Relaxed crystal structures

NiTiF6 (R-3), relaxed in r2SCAN+U:
{"group": "R-3", "cell": {"a": 5.097, "c": 13.458}, "sites": [["Ni", "3a", 0, 0, 0], ["Ti", "3b", 0, 0, 0.5], ["F", "18f", 0.0115, 0.3947, 0.2472]]}

NiF4 (I4/mmm), relaxed in r2SCAN+U:
{"group": "I4/mmm", "cell": {"a": 3.708, "c": 8.105}, "sites": [["Ni", "2a", 0, 0, 0], ["F", "4c", 0, 0.5, 0], ["F", "4e", 0, 0, 0.2142]]}

NiAlF6 (P-1), relaxed in r2SCAN+U:
{"group": "P-1", "cell": {"a": 5.028, "b": 5.146, "c": 5.044, "alpha": 55.6, "beta": 56.45, "gamma": 57.01}, "sites": [["Ni", "1a", 0, 0, 0], ["Al", "1h", 0.5, 0.5, 0.5], ["F", "2i", 0.2643, 0.6127, 0.8593], ["F", "2i", 0.8766, 0.2484, 0.6233], ["F", "2i", 0.6287, 0.8712, 0.2501]]}

NiGaF6 (P-1), relaxed in r2SCAN+U:
{"group": "P-1", "cell": {"a": 5.132, "b": 5.261, "c": 5.126, "alpha": 55.13, "beta": 55.79, "gamma": 56.55}, "sites": [["Ni", "1a", 0, 0, 0], ["Ga", "1h", 0.5, 0.5, 0.5], ["F", "2i", 0.2581, 0.6086, 0.8751], ["F", "2i", 0.8931, 0.2412, 0.6202], ["F", "2i", 0.627, 0.8861, 0.2426]]}

NiGaF6 (P-1), relaxed in r2SCANh:
{"group": "P-1", "cell": {"a": 5.114, "b": 5.238, "c": 5.115, "alpha": 55.19, "beta": 55.87, "gamma": 56.56}, "sites": [["Ni", "1a", 0, 0, 0], ["Ga", "1h", 0.5, 0.5, 0.5], ["F", "2i", 0.2578, 0.6106, 0.8738], ["F", "2i", 0.8911, 0.2407, 0.6234], ["F", "2i", 0.6296, 0.8845, 0.2421]]}

NiInF6 (P-1), relaxed in r2SCAN+U:
{"group": "P-1", "cell": {"a": 5.36, "b": 5.535, "c": 5.349, "alpha": 54.29, "beta": 54.61, "gamma": 55.79}, "sites": [["Ni", "1a", 0, 0, 0], ["In", "1h", 0.5, 0.5, 0.5], ["F", "2i", 0.2385, 0.6138, 0.9031], ["F", "2i", 0.9194, 0.2268, 0.6216], ["F", "2i", 0.6282, 0.9107, 0.2261]]}

NiFeF6 (P-1), relaxed in r2SCAN+U:
{"group": "P-1", "cell": {"a": 5.206, "b": 5.318, "c": 5.217, "alpha": 55.39, "beta": 56.2, "gamma": 56.77}, "sites": [["Ni", "1a", 0, 0, 0], ["Fe", "1h", 0.5, 0.5, 0.5], ["F", "2i", 0.2552, 0.6204, 0.8687], ["F", "2i", 0.8856, 0.2402, 0.631], ["F", "2i", 0.6359, 0.881, 0.2405]]}
